Relaxed structures from a DFT study of As on C's site at the Lomer edge dislocation in C (Fd-3m)

They can include metastable forms and reference structures, such as a clean host or a free molecule. Learned potentials proposed many of the starting structures, and made any amorphous part.

The defect in the dipole's cell (AsC559, net moment 1 μB), relaxed in r2SCAN:
560
Lattice="12.608 -12.6352 -1.2587 12.6073 12.6352 1.2585 0 0 10.0687" pbc="T T T"
C 12.621 -11.267 0.001
C 13.988 -10.377 0
C 11.482 -10.328 0.004
C 12.909 -7.665 0
C 15.445 -7.685 -0.001
C 7.974 -7.574 0
C 10.435 -7.634 0
C 11.684 -6.759 0
C 14.187 -6.769 0
C 16.749 -6.779 0
C 9.221 -6.745 0
C 5.483 -4.234 0
C 7.96 -4.234 0
C 10.391 -4.135 0
C 12.851 -4.071 0.001
C 15.392 -4.032 0.002
C 18.004 -3.982 0.016
C 20.655 -3.982 0.016
C 6.722 -3.436 0
C 4.315 -3.307 0
C 9.129 -3.307 0
C 11.544 -3.191 0
C 14.038 -3.145 0.001
C 16.607 -3.077 0.003
C 22.051 -3.077 0.003
C 5.924 -0.849 0
C 7.519 -0.849 0
C 1.002 -0.468 0.001
C 3.505 -0.544 0
C 9.938 -0.544 0
C 12.441 -0.468 0.001
C 14.955 -0.413 0.004
C 23.704 -0.412 0.004
C 17.485 -0.265 0.01
C 21.174 -0.265 0.01
C 19.329 -3.082 0.114
C 12.479 -12.156 1.259
C 14.07 -9.482 1.258
C 11.567 -9.439 1.26
C 12.87 -8.56 1.259
C 15.414 -8.598 1.258
C 10.401 -8.503 1.259
C 6.722 -5.905 1.258
C 9.22 -5.898 1.258
C 11.681 -5.877 1.259
C 14.183 -5.862 1.259
C 16.744 -5.855 1.263
C 19.33 -5.847 1.26
C 5.47 -5.07 1.258
C 7.973 -5.07 1.258
C 10.43 -5.005 1.258
C 12.899 -4.968 1.259
C 15.433 -4.945 1.26
C 18.018 -4.912 1.266
C 6.722 -2.627 1.258
C 4.38 -2.44 1.258
C 9.063 -2.44 1.258
C 11.455 -2.297 1.259
C 13.955 -2.25 1.26
C 16.546 -2.179 1.262
C 22.113 -2.179 1.262
C 19.329 -2.096 1.293
C 5.638 -1.676 1.258
C 7.806 -1.676 1.258
C 3.322 -1.433 1.259
C 10.121 -1.433 1.259
C 12.587 -1.357 1.259
C 15.107 -1.302 1.261
C 23.551 -1.302 1.261
C 17.708 -1.175 1.258
C 20.951 -1.175 1.258
C 5.172 1.191 1.258
C 8.271 1.191 1.258
C 2.542 1.314 1.259
C 10.901 1.314 1.259
C 13.431 1.368 1.26
C 15.895 1.449 1.265
C 22.763 1.449 1.265
C 18.24 1.667 1.256
C 20.419 1.667 1.256
C 6.721 2.077 1.258
C 3.979 2.187 1.258
C 9.464 2.187 1.258
C 12.063 2.258 1.259
C 14.569 2.307 1.262
C 16.977 2.436 1.259
C 21.682 2.436 1.259
C 19.329 2.615 1.255
C 5.426 4.909 1.258
C 8.017 4.909 1.258
C 10.606 4.95 1.258
C 13.142 4.971 1.258
C 15.616 5.002 1.258
C 18.077 5.061 1.258
C 6.721 5.851 1.259
C 9.302 5.857 1.259
C 11.864 5.866 1.258
C 14.367 5.876 1.258
C 16.83 5.891 1.258
C 19.329 5.895 1.258
C 15.66 8.5 1.259
C 10.659 8.603 1.261
C 13.2 8.564 1.26
C 14.507 9.445 1.259
C 12.013 9.49 1.259
C 12.617 -11.269 2.517
C 13.987 -10.377 2.517
C 11.478 -10.332 2.517
C 12.909 -7.665 2.517
C 15.444 -7.687 2.517
C 7.974 -7.574 2.517
C 10.435 -7.634 2.517
C 11.684 -6.76 2.517
C 14.186 -6.77 2.517
C 16.747 -6.782 2.518
C 9.221 -6.745 2.517
C 5.483 -4.234 2.517
C 7.961 -4.234 2.517
C 10.393 -4.135 2.517
C 12.856 -4.071 2.517
C 15.399 -4.032 2.518
C 18.006 -3.969 2.521
C 20.653 -3.969 2.521
C 6.722 -3.435 2.517
C 4.313 -3.306 2.517
C 9.13 -3.306 2.517
C 11.549 -3.191 2.517
C 14.049 -3.147 2.518
C 16.63 -3.086 2.519
C 22.029 -3.086 2.519
C 19.329 -2.989 2.539
C 5.924 -0.849 2.517
C 7.52 -0.849 2.517
C 0.994 -0.47 2.518
C 3.502 -0.545 2.517
C 9.941 -0.545 2.517
C 12.449 -0.47 2.517
C 14.978 -0.419 2.519
C 23.681 -0.419 2.518
C 17.582 -0.309 2.518
C 21.077 -0.309 2.518
C 5.003 0.313 2.517
C 8.44 0.312 2.517
C 2.401 0.428 2.517
C 11.042 0.428 2.517
C 13.572 0.479 2.518
C 16.08 0.555 2.519
C 22.578 0.555 2.519
C 18.524 0.838 2.514
C 20.135 0.838 2.514
C 6.722 3.002 2.517
C 4.044 3.092 2.517
C 9.399 3.092 2.517
C 11.981 3.153 2.517
C 14.484 3.197 2.518
C 16.915 3.301 2.517
C 21.744 3.301 2.517
C 19.329 3.425 2.516
C 5.41 3.975 2.517
C 8.033 3.975 2.517
C 10.637 4.037 2.517
C 13.181 4.075 2.518
C 15.65 4.132 2.517
C 18.089 4.225 2.516
C 20.57 4.225 2.516
C 16.831 6.738 2.517
C 9.307 6.781 2.521
C 11.868 6.773 2.518
C 14.37 6.758 2.517
C 15.621 7.63 2.517
C 8.033 7.724 2.524
C 10.618 7.69 2.519
C 13.152 7.667 2.518
C 14.596 10.338 2.517
C 12.096 10.385 2.519
C 13.464 11.278 2.518
C 12.48 -12.156 3.774
C 14.07 -9.483 3.775
C 11.567 -9.439 3.774
C 12.87 -8.561 3.774
C 15.413 -8.6 3.775
C 10.401 -8.504 3.775
C 6.722 -5.905 3.775
C 9.22 -5.898 3.775
C 11.682 -5.877 3.775
C 14.184 -5.862 3.775
C 16.746 -5.852 3.775
C 19.33 -5.843 3.775
C 5.47 -5.07 3.775
C 7.973 -5.07 3.775
C 10.431 -5.005 3.775
C 12.9 -4.968 3.775
C 15.436 -4.945 3.775
C 18.026 -4.902 3.775
C 6.722 -2.627 3.775
C 4.38 -2.44 3.775
C 9.064 -2.44 3.775
C 11.458 -2.297 3.775
C 13.964 -2.251 3.775
C 16.564 -2.182 3.775
C 22.095 -2.182 3.775
C 19.33 -2.074 3.775
C 5.637 -1.676 3.775
C 7.806 -1.676 3.775
C 3.321 -1.433 3.775
C 10.123 -1.433 3.775
C 12.592 -1.358 3.775
C 15.121 -1.304 3.775
C 23.538 -1.304 3.775
C 17.751 -1.186 3.775
C 20.907 -1.186 3.775
C 5.172 1.191 3.775
C 8.272 1.191 3.775
C 2.541 1.313 3.775
C 10.902 1.313 3.775
C 13.434 1.366 3.775
C 15.908 1.439 3.775
C 22.751 1.439 3.775
C 18.241 1.667 3.775
C 20.417 1.667 3.775
C 6.721 2.076 3.775
C 3.979 2.187 3.775
C 9.464 2.187 3.775
C 12.064 2.258 3.775
C 14.573 2.304 3.775
C 16.98 2.434 3.775
C 21.679 2.435 3.775
C 19.329 2.616 3.775
C 5.426 4.908 3.776
C 8.017 4.908 3.776
C 10.607 4.948 3.776
C 13.142 4.971 3.775
C 15.617 5.001 3.775
C 18.077 5.061 3.775
C 6.722 5.85 3.776
C 9.304 5.853 3.777
C 11.865 5.865 3.776
C 14.367 5.875 3.775
C 16.83 5.89 3.775
C 19.329 5.895 3.775
C 15.658 8.501 3.776
C 10.652 8.603 3.777
C 13.195 8.564 3.776
C 14.502 9.444 3.776
C 12.002 9.488 3.776
C 12.621 -11.268 5.032
C 13.988 -10.377 5.033
C 11.482 -10.328 5.03
C 12.909 -7.665 5.033
C 15.444 -7.687 5.033
C 7.974 -7.574 5.034
C 10.435 -7.634 5.033
C 11.684 -6.76 5.033
C 14.186 -6.77 5.033
C 16.747 -6.782 5.032
C 9.221 -6.745 5.034
C 5.483 -4.234 5.034
C 7.961 -4.234 5.034
C 10.393 -4.135 5.034
C 12.856 -4.071 5.033
C 15.399 -4.032 5.033
C 18.006 -3.969 5.029
C 20.653 -3.969 5.029
C 6.722 -3.435 5.034
C 4.313 -3.306 5.034
C 9.13 -3.306 5.034
C 11.549 -3.191 5.033
C 14.049 -3.147 5.033
C 16.63 -3.086 5.032
C 22.029 -3.086 5.032
C 19.33 -2.989 5.011
C 5.924 -0.849 5.034
C 7.52 -0.849 5.034
C 0.994 -0.47 5.033
C 3.502 -0.545 5.034
C 9.941 -0.545 5.034
C 12.449 -0.47 5.033
C 14.978 -0.419 5.032
C 23.681 -0.419 5.032
C 17.582 -0.309 5.033
C 21.077 -0.309 5.033
C 5.003 0.312 5.034
C 8.44 0.312 5.034
C 2.401 0.428 5.034
C 11.042 0.428 5.033
C 13.572 0.479 5.033
C 16.08 0.555 5.031
C 22.578 0.555 5.031
C 18.524 0.838 5.036
C 20.135 0.838 5.036
C 6.722 3.001 5.034
C 4.044 3.092 5.034
C 9.399 3.092 5.034
C 11.982 3.153 5.033
C 14.484 3.196 5.032
C 16.915 3.301 5.033
C 21.744 3.301 5.033
C 19.329 3.425 5.035
C 5.409 3.974 5.034
C 8.034 3.974 5.034
C 10.638 4.035 5.034
C 13.181 4.075 5.033
C 15.651 4.132 5.033
C 18.089 4.225 5.034
C 20.57 4.225 5.034
C 16.831 6.738 5.034
C 9.305 6.783 5.034
C 11.867 6.773 5.034
C 14.369 6.758 5.034
C 15.62 7.63 5.034
C 8.025 7.733 5.034
C 10.615 7.69 5.034
C 13.151 7.668 5.034
C 14.593 10.338 5.034
C 12.087 10.384 5.034
C 13.459 11.278 5.034
C 12.486 -12.156 6.291
C 14.07 -9.482 6.292
C 11.567 -9.439 6.291
C 12.87 -8.561 6.292
C 15.414 -8.599 6.292
C 10.401 -8.503 6.292
C 6.722 -5.905 6.292
C 9.22 -5.898 6.292
C 11.681 -5.877 6.292
C 14.183 -5.862 6.291
C 16.744 -5.855 6.288
C 19.33 -5.847 6.29
C 5.47 -5.07 6.292
C 7.973 -5.07 6.292
C 10.43 -5.005 6.292
C 12.899 -4.968 6.292
C 15.433 -4.945 6.29
C 18.018 -4.912 6.285
C 6.722 -2.627 6.292
C 4.38 -2.44 6.292
C 9.063 -2.44 6.292
C 11.455 -2.297 6.292
C 13.955 -2.25 6.291
C 16.546 -2.179 6.288
C 22.113 -2.18 6.288
C 19.33 -2.096 6.257
C 5.638 -1.676 6.292
C 7.806 -1.676 6.292
C 3.322 -1.433 6.292
C 10.121 -1.433 6.292
C 12.587 -1.357 6.291
C 15.107 -1.302 6.29
C 23.551 -1.302 6.29
C 17.708 -1.175 6.292
C 20.95 -1.175 6.292
C 5.172 1.191 6.292
C 8.271 1.191 6.292
C 2.542 1.313 6.292
C 10.901 1.313 6.292
C 13.431 1.368 6.291
C 15.895 1.449 6.286
C 22.763 1.449 6.286
C 18.24 1.666 6.294
C 20.419 1.666 6.294
C 6.721 2.076 6.292
C 3.979 2.187 6.292
C 9.464 2.187 6.292
C 12.064 2.258 6.292
C 14.569 2.307 6.288
C 16.977 2.436 6.292
C 21.682 2.436 6.292
C 19.329 2.615 6.295
C 5.426 4.908 6.292
C 8.017 4.908 6.292
C 10.607 4.948 6.292
C 13.143 4.97 6.292
C 15.616 5.001 6.292
C 18.077 5.061 6.292
C 6.721 5.85 6.291
C 9.304 5.853 6.291
C 11.865 5.865 6.292
C 14.367 5.875 6.292
C 16.83 5.89 6.292
C 19.329 5.895 6.292
C 15.658 8.501 6.292
C 10.652 8.603 6.291
C 13.195 8.564 6.292
C 14.502 9.444 6.292
C 12.002 9.488 6.292
C 19.33 -3.081 7.436
C 12.851 -4.071 7.55
C 15.392 -4.032 7.548
C 18.004 -3.981 7.535
C 20.655 -3.982 7.535
C 14.038 -3.145 7.55
C 16.608 -3.077 7.548
C 22.051 -3.077 7.548
C 14.955 -0.413 7.547
C 23.704 -0.412 7.546
C 17.484 -0.265 7.541
C 21.174 -0.265 7.541
C 13.565 0.479 7.549
C 16.058 0.57 7.535
C 22.6 0.57 7.535
C 14.484 3.196 7.55
C 9.307 6.78 7.547
C 8.033 7.724 7.543
C 10.618 7.69 7.549
C 12.096 10.385 7.549
C 13.464 11.278 7.55
C 12.621 -11.268 7.551
C 13.988 -10.377 7.551
C 11.482 -10.329 7.551
C 12.909 -7.665 7.551
C 15.445 -7.685 7.551
C 7.975 -7.574 7.551
C 10.435 -7.634 7.551
C 11.684 -6.759 7.551
C 14.187 -6.769 7.551
C 16.749 -6.779 7.55
C 9.221 -6.745 7.551
C 5.483 -4.234 7.551
C 7.96 -4.234 7.551
C 10.391 -4.135 7.55
C 6.722 -3.436 7.551
C 4.315 -3.307 7.551
C 9.129 -3.307 7.551
C 11.544 -3.191 7.55
C 5.924 -0.849 7.551
C 7.519 -0.849 7.551
C 1.002 -0.468 7.55
C 3.505 -0.544 7.551
C 9.938 -0.544 7.551
C 12.441 -0.468 7.55
C 5.004 0.312 7.551
C 8.439 0.312 7.551
C 2.403 0.428 7.551
C 11.04 0.428 7.551
C 18.506 0.835 7.556
C 20.152 0.835 7.556
C 6.722 3.002 7.551
C 4.044 3.092 7.551
C 9.399 3.092 7.551
C 11.981 3.153 7.551
C 16.914 3.302 7.551
C 21.745 3.302 7.551
C 19.329 3.426 7.551
C 5.41 3.975 7.551
C 8.033 3.974 7.551
C 10.637 4.037 7.551
C 13.181 4.075 7.551
C 15.65 4.132 7.551
C 18.088 4.226 7.551
C 20.57 4.226 7.551
C 16.831 6.738 7.551
C 11.868 6.773 7.55
C 14.37 6.758 7.55
C 15.621 7.63 7.551
C 13.152 7.667 7.55
C 14.596 10.338 7.55
C 12.486 -12.156 8.812
C 14.07 -9.482 8.81
C 11.567 -9.439 8.811
C 12.87 -8.56 8.81
C 15.414 -8.598 8.81
C 10.402 -8.503 8.81
C 6.722 -5.905 8.81
C 9.22 -5.898 8.81
C 11.681 -5.877 8.81
C 14.184 -5.861 8.81
C 16.748 -5.848 8.809
C 19.33 -5.844 8.81
C 5.471 -5.07 8.81
C 7.973 -5.07 8.81
C 10.43 -5.005 8.81
C 12.899 -4.967 8.81
C 15.434 -4.942 8.809
C 18.031 -4.902 8.81
C 6.722 -2.627 8.81
C 4.383 -2.44 8.81
C 9.061 -2.44 8.81
C 11.446 -2.297 8.81
C 13.925 -2.248 8.81
C 16.454 -2.163 8.809
C 22.205 -2.163 8.809
As 19.33 -1.802 8.81
C 5.639 -1.677 8.81
C 7.805 -1.676 8.81
C 3.326 -1.433 8.81
C 10.117 -1.433 8.81
C 12.574 -1.358 8.81
C 15.064 -1.308 8.81
C 23.594 -1.308 8.81
C 17.472 -1.094 8.809
C 21.186 -1.094 8.809
C 5.172 1.191 8.81
C 8.271 1.191 8.81
C 2.543 1.314 8.81
C 10.901 1.314 8.81
C 13.43 1.367 8.81
C 15.896 1.449 8.81
C 22.762 1.449 8.809
C 18.24 1.669 8.81
C 20.419 1.669 8.81
C 6.721 2.076 8.81
C 3.979 2.187 8.81
C 9.464 2.187 8.81
C 12.063 2.258 8.81
C 14.57 2.306 8.81
C 16.976 2.437 8.81
C 21.683 2.437 8.809
C 19.329 2.617 8.81
C 5.426 4.909 8.81
C 8.017 4.909 8.81
C 10.606 4.95 8.81
C 13.142 4.97 8.81
C 15.616 5.002 8.81
C 18.076 5.062 8.809
C 6.722 5.851 8.809
C 9.302 5.856 8.809
C 11.864 5.866 8.81
C 14.367 5.876 8.809
C 16.83 5.891 8.809
C 19.329 5.895 8.809
C 15.66 8.5 8.809
C 10.659 8.603 8.807
C 13.2 8.564 8.808
C 14.507 9.445 8.809
C 12.013 9.49 8.808
C 5.004 0.312 10.068
C 8.439 0.312 10.068
C 2.403 0.428 10.069
C 11.04 0.428 10.069
C 13.565 0.479 10.07
C 16.059 0.57 10.084
C 22.6 0.57 10.084
C 18.506 0.835 10.063
C 20.152 0.835 10.063
C 6.722 3.002 10.068
C 4.044 3.092 10.068
C 9.399 3.092 10.068
C 11.981 3.153 10.068
C 14.484 3.196 10.069
C 16.914 3.302 10.068
C 21.745 3.302 10.068
C 19.329 3.426 10.068
C 5.41 3.975 10.068
C 8.033 3.975 10.068
C 10.637 4.037 10.068
C 13.181 4.075 10.069
C 15.65 4.132 10.068
C 18.088 4.226 10.068
C 20.57 4.226 10.068
C 16.831 6.738 10.068
C 9.303 6.787 10.068
C 11.867 6.774 10.068
C 14.37 6.758 10.068
C 15.621 7.63 10.068
C 8.02 7.734 10.068
C 10.617 7.693 10.068
C 13.152 7.668 10.068
C 14.605 10.339 10.068
C 12.126 10.388 10.068
C 13.476 11.277 10.068
